Relaxed surfaces of KAlTiTa4La4O20 (P-1)

Miller indices refer to the conventional cell with roughly a = 5.4 Å, b = 5.4 Å, c = 16.2 Å, alpha = 95.2°, beta = 84.9°, gamma = 90.1°. A slab's termination, or an adsorbate's site, needn't be the most stable one. Unless it was free, the lattice is the bulk crystal's, which may come from another functional.

A (1-11) slab (3 Al, 3 K, 12 La, 60 O, 12 Ta and 3 Ti atoms), relaxed in r2SCAN with the first 31 atoms held:
93
Lattice="7.6826 0 0 3.8153 16.12 0 0 0 26.3424" pbc="T T F"
O 4.047 6.924 11.645
O 7.432 6.91 11.675
O 1.899 4.869 11.782
Ta 3.84 5.21 11.831
Ta 7.637 5.193 11.834
O 5.771 1.088 12.011
O 5.736 4.492 11.956
O 7.951 2.693 12.111
O 3.575 2.754 12.153
Ti 3.839 0.855 12.336
Al 7.68 0.855 12.336
K 5.747 8.915 12.336
O 7.918 15.075 12.518
O 11.225 15.136 12.561
O 1.907 0.621 12.661
O 5.757 13.337 12.715
Ta 3.856 12.636 12.838
Ta 7.654 12.619 12.84
O 9.594 12.96 12.889
O 4.061 10.919 12.997
O 7.446 10.905 13.026
O 3.754 4.881 13.799
O 7.715 4.851 13.807
La 1.883 3.08 13.949
La 5.731 3.073 14.04
O 7.369 1.102 14.229
O 4.149 1.035 14.267
La 5.767 15.176 14.547
La 9.602 15.184 14.456
O 3.897 13.375 14.697
O 7.618 13.406 14.69
O 3.626 6.188 7.53
O 7.876 6.28 7.593
O 5.765 4.247 7.659
O 1.892 4.035 7.849
Ta 3.83 4.521 8.011
Ta 7.676 4.6 8.022
K 9.566 8.588 8.119
O 7.858 10.927 8.349
O 1.938 0.513 8.389
O 3.905 2.309 8.492
O 7.596 2.348 8.497
Ti 0.109 0.454 8.626
O 3.617 10.794 8.551
Al 3.82 0.467 8.679
O 9.604 13.034 8.715
O 5.726 12.789 8.757
O 5.724 0.421 8.86
Ta 7.689 12.582 8.917
O 3.89 14.691 8.87
O 7.58 14.739 8.879
Ta 3.794 12.493 8.958
O 3.899 4.552 9.909
O 7.585 4.575 9.911
La 1.919 2.62 10.098
La 5.755 2.586 10.056
O 0.298 0.611 10.476
O 3.509 0.646 10.475
La 5.758 14.802 10.555
La 9.609 14.845 10.59
O 3.783 12.81 10.833
O 7.711 12.773 10.82
O 5.737 5.23 15.725
O 1.903 4.791 15.762
Ta 3.783 5.534 15.776
Ta 7.699 5.523 15.805
O 3.552 7.26 15.758
O 7.937 7.25 15.793
O 1.932 1.563 15.922
O 4.132 3.075 15.896
O 7.363 3.133 15.885
K 9.583 9.44 16.018
Al 3.858 1.276 16.161
Ti 7.659 1.284 16.162
O 4.104 15.533 16.265
O 7.368 15.59 16.32
O 5.739 1.014 16.492
O 9.589 13.876 16.537
Ta 7.693 13.169 16.744
O 5.753 13.454 16.738
Ta 3.807 13.169 16.752
O 7.96 11.472 17.012
O 3.532 11.477 17.053
La 1.964 3.362 17.708
La 5.712 3.544 17.652
O 7.672 4.924 17.683
O 3.812 4.952 17.678
O 3.586 1.525 18.118
O 7.93 1.488 18.113
La 5.779 15.625 18.135
La 9.56 15.553 18.243
O 7.739 14.147 18.491
O 3.758 14.188 18.471
